Relaxed structures from a DFT study of these cases:
- an O vacancy with added S near the interface of amorphous HfO2 on amorphous InGaZn4O7
- an O vacancy near the interface of amorphous HfO2 on amorphous InGaZn4O7

They can include metastable forms and reference structures, such as a clean host or a free molecule. Learned potentials proposed many of the starting structures, and made any amorphous part.

A periodic cell (Ga11Hf40In11O156SZn44, charge +2), relaxed in r2SCAN:
263
Lattice="11 0 0 0 11 0 0 0 26.5684" pbc="T T T"
O 4.407 8.607 0.123
O 10.949 7.114 0.555
O 2.963 6.46 0.657
In 1.485 2.518 0.847
O 6.779 8.961 0.913
O 9.72 9.491 0.882
Zn 0.142 10.796 1.05
Zn 7.343 7.101 1.113
O 6.181 5.542 1.301
O 1.896 9.983 1.323
Zn 5.895 1.793 1.441
Zn 2.872 8.364 1.436
O 1.292 4.475 1.48
O 5.181 10.973 1.513
In 7.989 10.507 1.586
O 10.86 1.57 2.015
Zn 4.432 5.99 1.972
Zn 3.329 0.051 2.129
Zn 10.163 7.917 2.186
O 7.794 1.443 2.287
O 2.627 1.843 2.471
Zn 5.541 9.134 2.503
O 5.378 3.255 2.562
O 8.9 4.119 2.657
Zn 6.925 4.354 2.682
Ga 9.297 2.355 2.758
O 8.42 7.246 2.785
O 4.236 7.795 2.854
Zn 1.469 5.171 3.228
O 3.449 5.415 3.613
O 7.048 9.95 3.577
Zn 0.98 1.828 3.711
In 3.729 3.203 3.737
O 0.106 6.498 3.653
O 10.255 9.164 3.913
O 3.979 10.562 3.989
In 9.047 5.69 4.111
Zn 5.778 0.221 4.374
O 1.715 3.512 4.436
Zn 8.197 8.66 4.432
O 9.948 1.864 4.499
O 7.094 4.863 4.609
Ga 3.622 7.053 4.577
O 2.184 8.344 4.552
Zn 10.122 10.931 4.709
Ga 0.399 7.944 4.771
O 5.029 2.048 5.024
O 1.269 0.286 5.081
Ga 2.734 10.018 5.161
Zn 6.368 3.348 5.461
O 8.264 7.183 5.672
O 5.042 7.376 5.7
Zn 1.04 4.667 5.909
O 10.044 4.94 5.86
Zn 9.559 3.044 6.089
Zn 6.521 6.133 6.063
O 8.89 10.398 6.113
O 2.357 6.077 6.269
O 5.995 10.826 6.38
Ga 1.189 1.327 6.634
O 0.083 7.928 6.579
O 7.767 2.404 6.734
Zn 5.359 8.969 6.738
Zn 4.669 1.293 6.76
Ga 7.669 0.489 6.939
O 0.448 2.962 6.915
O 5.387 4.511 6.874
O 3.274 9.47 6.882
In 9.468 6.549 7.308
Zn 10.17 9.543 7.346
O 2.855 1.111 7.41
Zn 3.717 5.271 7.421
Zn 1.978 7.622 7.558
O 0.151 0.233 7.713
O 7.664 5.499 8.002
In 6.627 3.624 8.395
O 6.349 8.323 8.353
O 5.247 2.017 8.487
Ga 2.647 10.425 8.463
Zn 0.675 3.899 8.679
O 10.739 5.602 8.72
O 7.677 0.25 8.758
O 2.637 4.109 8.821
O 3.537 6.85 8.825
O 9.402 8.39 8.772
O 1.5 9.016 8.904
Zn 3.315 2.32 9.181
Ga 0.241 0.921 9.422
Zn 4.62 8.338 9.428
Zn 5.736 0.542 9.616
In 6.72 6.441 9.597
O 4.201 10.229 9.59
O 2.028 0.73 9.839
O 10.707 2.606 9.771
In 7.695 9.335 9.783
O 5.398 4.832 10.1
In 10.916 8.961 10.303
Zn 8.324 1.327 10.43
O 7.413 3.065 10.386
In 3.346 5.444 10.397
Ga 10.245 5.935 10.426
O 10.076 10.918 10.398
O 8.407 6.139 10.884
O 6.023 7.975 10.868
O 4.07 2 11.007
O 6.896 0.023 11.122
O 0.397 7.152 11.185
Zn 5.593 3.208 11.321
O 8.857 8.926 11.543
In 3.33 10.94 11.507
Zn 8.384 4.262 11.601
Zn 10.86 2.666 11.699
O 10.388 4.553 11.674
O 2.346 4.486 11.946
O 1.551 9.8 11.961
O 3.621 6.852 12.07
Zn 2.007 7.944 12.156
Zn 9.437 10.666 12.274
O 9.178 1.653 12.357
Zn 2.729 2.621 12.381
Ga 5.104 7.835 12.543
Zn 8.212 7.395 12.554
O 4.675 9.657 12.622
Zn 6.47 10.428 12.86
O 0.959 1.847 13.023
Zn 0.145 5.603 13.116
O 5.383 3.451 13.254
O 6.431 6.84 13.392
O 3.634 0.918 13.466
O 8.233 4.195 13.554
Zn 2.893 5.285 13.62
Zn 1.109 10.886 13.703
O 1.442 7.008 13.783
Zn 6.403 4.92 13.943
O 9.55 6.725 13.859
O 10.175 9.94 13.93
Ga 8.752 2.487 13.982
O 7.203 9.273 14.231
Zn 10.847 8.114 14.339
O 2.76 3.297 14.372
S 6.895 1.259 14.502
Zn 4.016 10.237 14.573
O 10.811 4.379 14.688
Hf 4.486 2.332 14.763
O 4.492 8.17 14.773
O 2.134 9.625 14.87
Hf 0.9 2.676 15.039
O 9.79 1.906 15.389
Hf 9.194 5.39 15.445
Hf 8.772 9.974 15.388
O 3.044 5.742 15.505
Hf 2.576 7.706 15.516
Hf 6.398 7.742 15.529
O 1.172 0.811 15.593
O 7.142 5.817 15.607
O 7.423 0.603 15.966
O 4.666 0.653 16.046
O 4.963 3.767 16.125
O 8.541 8.12 16.108
O 0.629 7.832 16.176
O 8.212 3.792 16.28
O 10.256 9.933 16.654
O 1.737 3.319 16.812
Hf 1.353 10.334 16.945
O 5.316 6.595 17.047
O 5.974 9.134 16.986
Hf 3.305 4.642 17.196
O 2.894 8.831 17.233
Hf 8.85 2.133 17.339
O 9.823 5.962 17.268
Hf 6.558 4.718 17.42
Hf 5.791 0.074 17.631
Hf 10.223 7.947 17.603
O 2.071 0.734 18.132
O 10.353 0.974 18.205
O 10.187 3.451 18.216
Hf 4.441 7.917 18.248
O 7.283 2.967 18.371
O 2.959 6.293 18.351
O 7.713 0.42 18.462
Hf 0.956 2.301 18.554
O 4.859 4.308 18.55
O 0.361 9.441 18.7
O 7.608 5.853 18.76
O 8.753 8.693 18.865
O 4.73 9.928 18.922
O 5.172 1.51 19.195
O 2.314 3.861 19.2
Hf 9.462 5.107 19.27
O 0.317 6.941 19.326
Hf 9.451 10.592 19.492
O 5.626 7.486 19.849
Hf 4.173 3.278 20.133
Hf 1.816 5.701 20.141
Hf 7.174 2.055 20.287
Hf 7.663 7.751 20.294
Hf 1.104 8.806 20.445
O 0.644 2.03 20.544
O 8.574 3.718 20.488
Hf 4.368 10.996 20.548
O 8.975 1.188 20.632
O 2.416 10.344 20.592
O 10.927 4.712 20.735
O 2.776 7.589 20.653
O 8.984 6.46 20.93
O 5.892 3.426 21.125
O 10.881 10.384 21.054
O 3.362 1.685 21.184
O 3.555 4.989 21.212
O 8.375 9.56 21.209
O 6.248 0.477 21.301
Hf 9.991 2.743 21.585
Hf 4.709 7.415 21.709
Hf 1.591 0.747 21.875
O 4.715 9.49 21.895
O 10.968 7.989 22.066
O 6.73 8.03 22.16
O 1.409 5.936 22.321
Hf 10.197 5.921 22.506
O 7.862 2.507 22.642
O 5.78 5.902 22.617
Hf 6.609 10.075 22.714
O 10.814 1.17 22.928
O 1.736 3.217 22.938
Hf 9.925 9.863 22.867
Hf 6.577 4.085 22.981
O 1.601 9.721 23.017
O 10.303 3.951 23.199
Hf 2.941 4.652 23.169
O 8.286 5.495 23.437
O 3.584 7.301 23.381
Hf 1.55 7.702 23.486
O 8.313 10.894 23.529
O 4.641 3.498 23.625
O 2.352 0.979 23.808
O 8.864 8.262 23.763
Hf 7.12 7.097 24.099
O 5.753 0.6 24.161
Hf 0.543 2.459 24.501
O 10.954 6.722 24.476
O 6.08 8.9 24.494
Hf 7.767 1.498 24.655
Hf 4.081 1.889 24.846
O 10.777 9.695 24.767
Zn 9.16 4.136 24.919
O 2.444 5.685 24.852
O 7.209 3.578 24.957
O 9.555 2.092 25.105
Hf 1.857 10.423 25.062
O 5.611 6.103 25.233
O 2.146 8.396 25.299
Hf 3.921 7.142 25.485
O 2.424 2.924 25.574
O 3.704 0.03 25.744
O 0.003 4.101 25.736
Hf 9.854 8.108 25.66
O 8.188 7.017 25.906
O 0.824 0.903 26.052
Hf 5.579 10.168 26.065
O 7.308 0.356 26.287
Zn 5.929 4.394 26.262
O 5.156 2.581 26.353
Hf 1.098 5.645 26.422

A periodic cell (Ga11Hf40In11O156SZn44, charge +2), relaxed in r2SCAN:
263
Lattice="11 0 0 0 11 0 0 0 26.5684" pbc="T T T"
O 4.392 8.626 0.128
O 10.939 7.127 0.567
O 2.949 6.483 0.659
In 1.423 2.546 0.843
O 6.746 8.97 0.941
O 9.696 9.501 0.89
Zn 0.12 10.804 1.041
Zn 7.329 7.124 1.136
O 6.171 5.562 1.319
O 1.871 9.996 1.345
Zn 5.913 1.812 1.424
Zn 2.85 8.38 1.426
O 5.185 0.002 1.492
O 1.278 4.503 1.482
In 7.974 10.514 1.605
O 10.829 1.581 2.019
Zn 4.413 6.022 1.968
Zn 3.32 0.093 2.069
Zn 10.156 7.932 2.192
O 7.771 1.456 2.31
O 2.607 1.87 2.45
O 5.368 3.273 2.535
Zn 5.503 9.18 2.53
O 8.878 4.135 2.688
Zn 6.907 4.377 2.708
Ga 9.276 2.37 2.779
O 8.407 7.275 2.8
O 4.217 7.817 2.86
Zn 1.461 5.198 3.226
O 3.448 5.436 3.618
O 7.04 9.97 3.585
Zn 0.973 1.849 3.7
In 3.711 3.23 3.714
O 0.1 6.519 3.656
O 10.267 9.178 3.907
O 4.007 10.581 3.914
In 9.027 5.724 4.128
Zn 5.788 0.274 4.363
O 1.701 3.532 4.425
O 9.944 1.876 4.51
Zn 8.201 8.709 4.477
O 7.062 4.905 4.617
Ga 3.64 7.074 4.586
O 2.195 8.36 4.612
Zn 10.155 10.944 4.697
Ga 0.403 7.961 4.773
O 5.021 2.092 4.991
O 1.284 0.317 5.069
Ga 2.768 10.065 5.11
Zn 6.361 3.383 5.495
O 8.248 7.209 5.695
O 5.052 7.417 5.712
Zn 1.024 4.67 5.907
O 10.029 4.972 5.865
Zn 9.549 3.079 6.092
Zn 6.507 6.161 6.1
O 8.898 10.384 6.078
O 2.364 6.05 6.276
O 6.04 10.907 6.37
Ga 1.162 1.357 6.628
O 0.055 7.912 6.573
Zn 4.644 1.332 6.718
O 7.764 2.459 6.705
Zn 5.406 9.029 6.732
O 3.434 9.658 6.798
Ga 7.728 0.555 6.885
O 0.424 2.993 6.919
O 5.368 4.535 6.89
In 9.451 6.555 7.332
Zn 10.179 9.547 7.338
O 2.834 1.219 7.394
Zn 3.696 5.252 7.49
Zn 1.953 7.522 7.536
O 0.12 0.255 7.694
O 7.627 5.549 8.029
O 6.384 8.395 8.366
Ga 2.716 10.496 8.376
O 5.207 2.053 8.46
In 6.565 3.68 8.457
O 7.816 0.336 8.702
Zn 0.633 3.902 8.707
O 10.73 5.625 8.744
O 1.616 9.032 8.7
O 9.497 8.399 8.831
O 2.596 4.127 8.882
O 3.501 6.833 8.856
Zn 3.291 2.339 9.216
Zn 5.76 0.495 9.375
Ga 0.218 0.901 9.426
Zn 4.598 8.342 9.403
O 4.216 10.25 9.526
In 6.692 6.465 9.648
In 7.799 9.384 9.716
O 2.024 0.703 9.801
O 10.678 2.578 9.765
O 5.36 4.828 10.103
In 0.239 8.983 10.209
O 7.381 3.154 10.415
O 10.161 10.745 10.388
Zn 8.191 1.385 10.486
In 3.324 5.435 10.47
Ga 10.249 5.996 10.457
O 8.416 6.232 10.906
O 5.866 7.908 10.862
O 6.785 10.988 10.887
O 3.994 2.081 11.067
O 0.425 7.204 11.177
Zn 5.59 3.204 11.476
In 3.43 10.952 11.478
Zn 8.387 4.339 11.621
Zn 10.805 2.693 11.694
O 10.382 4.594 11.674
O 8.382 9.136 11.767
O 1.672 9.744 11.872
O 2.212 4.535 12.048
O 9.19 1.608 12.234
O 3.626 6.77 12.182
Zn 2.041 7.911 12.268
Zn 9.595 10.646 12.255
Zn 2.632 2.612 12.402
Zn 8.251 7.407 12.604
Ga 5.085 7.822 12.595
O 4.777 9.673 12.6
Zn 6.708 10.237 12.638
O 0.9 1.824 12.992
Zn 0.518 5.414 13.075
O 5.019 3.964 13.263
S 6.489 1.515 13.402
O 6.489 6.944 13.434
O 3.456 0.816 13.477
O 8.197 4.167 13.552
Zn 3.356 5.094 13.624
Zn 1.215 10.866 13.687
O 1.37 7.041 13.839
Ga 8.521 2.357 13.865
O 9.503 6.72 13.913
O 10.247 9.964 13.909
Zn 6.428 5.012 13.987
O 7.153 9.461 14.336
O 2.74 3.158 14.396
Zn 10.776 8.111 14.359
Zn 4.111 10.182 14.528
O 10.855 4.322 14.63
O 4.498 8.146 14.735
Hf 4.497 2.246 14.791
O 2.206 9.601 14.861
Hf 0.875 2.605 15.018
O 9.613 1.748 15.218
Hf 9.232 5.3 15.365
Hf 8.761 10.222 15.392
O 3.073 5.685 15.473
Hf 2.568 7.644 15.493
Hf 6.469 7.793 15.547
O 1.091 0.751 15.588
O 7.198 5.854 15.627
O 4.708 0.625 15.998
O 4.97 3.688 16.113
O 8.471 8.308 16.15
O 8.165 3.763 16.24
O 0.645 7.917 16.209
O 7.583 0.519 16.41
O 10.255 9.975 16.651
O 1.724 3.258 16.796
Hf 1.338 10.236 16.895
O 5.354 6.58 17.039
O 5.891 9.105 17.013
Hf 8.73 2.084 17.243
Hf 3.29 4.582 17.176
O 9.791 6.008 17.169
O 2.905 8.771 17.223
Hf 6.562 4.716 17.407
Hf 10.114 8 17.528
Hf 5.866 0.065 17.626
O 1.945 0.672 18.114
O 10.213 3.494 18.111
Hf 4.469 7.931 18.22
O 10.171 1.014 18.283
O 7.229 2.883 18.34
O 2.925 6.231 18.312
Hf 0.893 2.275 18.534
O 4.85 4.291 18.53
O 0.322 9.393 18.685
O 7.647 5.799 18.759
O 7.533 0.321 18.912
O 8.736 8.666 18.932
O 4.75 9.903 18.951
O 5.096 1.496 19.198
O 2.302 3.8 19.192
Hf 9.532 5.092 19.207
O 0.258 6.848 19.327
Hf 9.373 10.595 19.567
O 5.629 7.425 19.849
Hf 4.175 3.228 20.102
Hf 1.826 5.674 20.086
Hf 7.19 1.986 20.288
Hf 7.651 7.686 20.312
O 8.615 3.637 20.412
Hf 1.07 8.773 20.405
O 0.619 1.992 20.543
Hf 4.352 10.975 20.548
O 2.755 7.563 20.615
O 2.396 10.303 20.592
O 10.93 4.669 20.749
O 8.964 1.122 20.828
O 8.958 6.391 20.964
O 5.889 3.398 21.117
O 10.872 10.348 21.074
O 3.325 1.663 21.192
O 3.553 4.986 21.194
O 8.341 9.521 21.292
O 6.173 0.507 21.403
Hf 9.991 2.73 21.582
Hf 4.682 7.386 21.681
Hf 1.576 0.711 21.861
O 4.71 9.446 21.89
O 10.948 7.981 22.079
O 6.707 7.982 22.173
O 1.396 5.941 22.321
Hf 10.221 5.896 22.479
O 5.755 5.879 22.639
O 7.867 2.531 22.703
Hf 6.603 10.035 22.7
Hf 9.896 9.86 22.871
O 10.825 1.152 22.968
O 1.737 3.248 22.967
Hf 6.529 4.059 22.963
O 1.605 9.724 23.041
Hf 2.949 4.687 23.148
O 10.31 3.936 23.214
O 3.562 7.277 23.37
O 8.281 5.462 23.489
Hf 1.531 7.707 23.485
O 4.621 3.486 23.63
O 8.286 10.88 23.569
O 2.355 0.988 23.807
O 8.84 8.252 23.788
Hf 7.104 7.082 24.11
O 5.73 0.607 24.226
Hf 0.547 2.471 24.492
O 10.954 6.718 24.499
O 6.059 8.892 24.502
Hf 7.739 1.485 24.659
Hf 4.048 1.887 24.84
O 10.764 9.683 24.775
Zn 9.129 4.121 24.884
O 2.45 5.679 24.865
O 7.168 3.567 24.989
O 9.525 2.135 25.126
Hf 1.832 10.428 25.054
O 5.594 6.11 25.257
O 2.141 8.404 25.301
Hf 3.906 7.158 25.479
O 2.413 2.912 25.6
Hf 9.838 8.103 25.664
O 3.673 0.043 25.771
O 10.993 4.1 25.75
O 8.159 7.028 25.935
O 0.788 0.908 26.046
Hf 5.562 10.186 26.051
O 7.302 0.362 26.313
Zn 5.915 4.421 26.276
O 5.154 2.614 26.363
Hf 1.081 5.661 26.41

A periodic cell (Ga11Hf40In11O156SZn44, charge +3, net moment 1 μB), relaxed in r2SCAN:
263
Lattice="11 0 0 0 11 0 0 0 26.5684" pbc="T T T"
O 4.39 8.636 0.123
O 10.931 7.126 0.56
O 2.946 6.493 0.665
In 1.428 2.541 0.845
O 9.686 9.5 0.891
O 6.707 8.964 0.977
Zn 0.108 10.809 1.038
Zn 7.325 7.121 1.147
O 6.166 5.559 1.332
O 1.88 10.005 1.28
Zn 5.958 1.796 1.414
O 5.185 -0.001 1.492
O 1.277 4.499 1.475
Zn 2.857 8.385 1.451
In 7.973 10.5 1.628
O 10.832 1.581 2.014
Zn 4.411 6.035 1.983
Zn 3.312 0.085 2.073
Zn 10.147 7.929 2.193
O 7.782 1.454 2.3
O 2.615 1.862 2.45
O 5.37 3.247 2.514
Zn 5.474 9.19 2.595
O 8.867 4.138 2.677
Zn 6.899 4.362 2.713
Ga 9.282 2.376 2.779
O 8.398 7.278 2.79
O 4.206 7.808 2.873
Zn 1.455 5.196 3.219
O 3.449 5.417 3.607
O 0.092 6.525 3.638
O 7.032 9.98 3.594
Zn 0.972 1.854 3.7
In 3.716 3.224 3.717
O 10.251 9.191 3.904
O 4.009 10.552 3.925
In 9.023 5.731 4.123
Zn 5.78 0.283 4.385
O 1.703 3.537 4.416
O 9.948 1.884 4.507
O 2.181 8.369 4.542
Zn 8.207 8.751 4.529
O 7.058 4.891 4.612
Ga 3.591 7.034 4.631
Zn 10.153 10.954 4.718
Ga 0.398 7.97 4.756
O 5.016 2.087 5.005
O 1.294 0.317 5.054
Ga 2.756 10.043 5.123
Zn 6.37 3.369 5.5
O 8.244 7.201 5.677
O 5.048 7.4 5.701
Zn 1.038 4.707 5.892
O 10.036 4.978 5.852
Zn 9.562 3.081 6.1
Zn 6.507 6.151 6.104
O 8.874 10.37 6.072
O 2.389 6.113 6.228
O 5.999 10.874 6.372
Ga 1.192 1.374 6.605
O 0.084 7.932 6.559
O 7.766 2.434 6.713
Zn 5.362 9.002 6.739
Zn 4.67 1.339 6.759
O 3.31 9.527 6.844
Ga 7.694 0.517 6.906
O 0.463 3.016 6.893
O 5.353 4.522 6.879
In 9.454 6.578 7.324
Zn 10.216 9.57 7.34
O 2.851 1.158 7.383
Zn 3.701 5.307 7.466
Zn 1.976 7.664 7.539
O 0.084 0.32 7.646
O 7.612 5.54 7.989
In 6.578 3.669 8.438
O 6.351 8.364 8.352
Ga 2.668 10.477 8.427
O 5.219 2.043 8.503
O 7.713 0.3 8.718
Zn 0.639 3.919 8.677
O 10.694 5.605 8.722
O 9.423 8.403 8.734
O 3.484 6.905 8.828
O 1.459 9.11 8.799
O 2.604 4.157 8.852
Zn 3.295 2.363 9.2
Ga 0.224 0.936 9.383
Zn 4.625 8.367 9.434
Zn 5.765 0.528 9.546
In 6.718 6.474 9.627
O 4.196 10.266 9.568
O 10.674 2.615 9.748
In 7.75 9.36 9.743
O 2.021 0.775 9.801
O 5.336 4.89 10.067
In 10.962 8.964 10.288
O 10.092 10.897 10.348
Zn 8.287 1.369 10.429
O 7.35 3.113 10.433
In 3.265 5.504 10.423
Ga 10.268 5.957 10.453
O 8.422 6.162 10.879
O 5.999 7.997 10.871
O 4.02 2.092 11.047
O 6.911 10.976 11.034
O 0.532 7.139 11.071
Zn 5.529 3.33 11.366
O 8.907 8.909 11.504
In 3.325 10.98 11.485
Zn 8.406 4.302 11.606
Zn 10.848 2.672 11.674
O 10.411 4.574 11.687
O 1.568 9.809 11.918
O 2.269 4.556 12.044
O 3.642 6.833 12.11
Zn 2.035 7.963 12.185
Zn 9.485 10.657 12.233
O 9.191 1.648 12.28
Zn 2.678 2.636 12.41
Zn 8.236 7.43 12.57
Ga 5.107 7.852 12.566
O 4.669 9.68 12.588
Zn 6.486 10.403 12.783
O 0.939 1.843 13.007
Zn 0.571 5.424 13.042
O 5.095 3.838 13.246
O 6.459 6.882 13.388
O 3.615 0.912 13.456
O 8.226 4.182 13.547
Zn 3.404 5.102 13.61
Zn 1.095 10.871 13.692
O 1.384 7.082 13.778
Ga 8.705 2.441 13.91
O 9.475 6.76 13.922
O 10.187 9.988 13.905
Zn 6.45 4.974 13.974
S 6.764 1.328 14.098
O 7.227 9.297 14.196
Zn 10.783 8.118 14.311
O 2.756 3.225 14.397
Zn 4.044 10.22 14.54
O 10.891 4.384 14.62
O 4.5 8.171 14.723
Hf 4.491 2.296 14.803
O 2.173 9.633 14.834
Hf 0.891 2.653 15.044
O 9.767 1.91 15.31
Hf 9.253 5.34 15.361
Hf 2.556 7.668 15.439
Hf 8.732 10.107 15.379
O 3.092 5.719 15.454
Hf 6.448 7.766 15.506
O 1.151 0.78 15.577
O 7.195 5.851 15.611
O 4.665 0.658 16.034
O 4.988 3.751 16.115
O 0.638 7.903 16.178
O 8.453 8.272 16.185
O 7.573 0.544 16.316
O 8.19 3.797 16.26
O 10.253 9.974 16.619
O 1.747 3.297 16.814
Hf 1.341 10.26 16.887
O 5.346 6.576 17.03
O 5.895 9.124 16.964
Hf 3.312 4.636 17.179
O 9.803 6.005 17.189
O 2.902 8.788 17.187
Hf 8.783 2.116 17.256
Hf 6.575 4.734 17.399
Hf 10.138 7.994 17.527
Hf 5.829 0.07 17.619
O 1.967 0.687 18.113
O 10.216 3.493 18.144
Hf 4.463 7.938 18.188
O 10.215 1.014 18.273
O 7.25 2.914 18.333
O 2.941 6.264 18.336
Hf 0.916 2.287 18.543
O 4.86 4.299 18.536
O 0.328 9.411 18.669
O 7.578 0.356 18.788
O 7.647 5.842 18.778
O 8.755 8.671 18.932
O 4.742 9.913 18.929
O 5.113 1.504 19.194
O 2.31 3.819 19.212
Hf 9.528 5.103 19.223
O 0.268 6.87 19.331
Hf 9.395 10.599 19.543
O 5.614 7.446 19.832
Hf 4.176 3.244 20.103
Hf 1.822 5.682 20.108
Hf 7.187 2 20.245
Hf 7.652 7.67 20.284
O 8.598 3.653 20.432
Hf 1.067 8.774 20.393
Hf 4.353 10.977 20.542
O 0.624 2.003 20.55
O 2.398 10.305 20.59
O 10.929 4.68 20.748
O 2.737 7.571 20.657
O 8.95 1.13 20.79
O 8.953 6.39 20.991
O 5.899 3.389 21.119
O 10.873 10.354 21.064
O 3.335 1.663 21.19
O 3.577 5.011 21.194
O 8.344 9.525 21.28
O 6.199 0.493 21.358
Hf 9.983 2.727 21.581
Hf 4.686 7.38 21.67
Hf 1.576 0.711 21.855
O 4.714 9.448 21.881
O 10.961 7.977 22.065
O 6.71 7.979 22.154
O 1.398 5.928 22.328
Hf 10.226 5.897 22.499
O 5.777 5.877 22.64
O 7.888 2.526 22.735
Hf 6.623 10.026 22.662
Hf 9.912 9.83 22.859
O 10.831 1.166 22.966
O 1.786 3.252 22.995
Hf 6.54 4.048 22.955
O 1.578 9.733 23.046
O 10.33 3.933 23.206
Hf 2.977 4.708 23.153
O 3.575 7.257 23.37
Hf 1.548 7.709 23.466
O 4.642 3.49 23.628
O 8.276 5.417 23.554
O 8.299 10.847 23.574
O 2.368 0.974 23.802
O 8.867 8.199 23.754
Hf 7.101 7.084 24.091
O 5.739 0.616 24.211
Hf 0.566 2.478 24.486
O 10.973 6.718 24.493
O 6.077 8.898 24.49
Hf 7.751 1.448 24.654
Hf 4.035 1.871 24.783
O 10.753 9.685 24.784
Zn 9.14 4.098 24.879
O 2.468 5.666 24.88
O 7.139 3.52 25.022
O 9.521 2.152 25.135
Hf 1.827 10.423 25.07
O 5.598 6.114 25.257
O 2.149 8.401 25.286
Hf 3.903 7.156 25.486
O 2.457 2.888 25.621
O 0.017 4.095 25.739
Hf 9.842 8.098 25.658
O 3.685 0.054 25.762
O 8.129 7.085 25.943
O 0.782 0.916 26.034
Hf 5.558 10.185 26.032
O 7.298 0.342 26.323
O 5.218 2.623 26.336
Zn 5.915 4.454 26.283
Hf 1.088 5.665 26.413
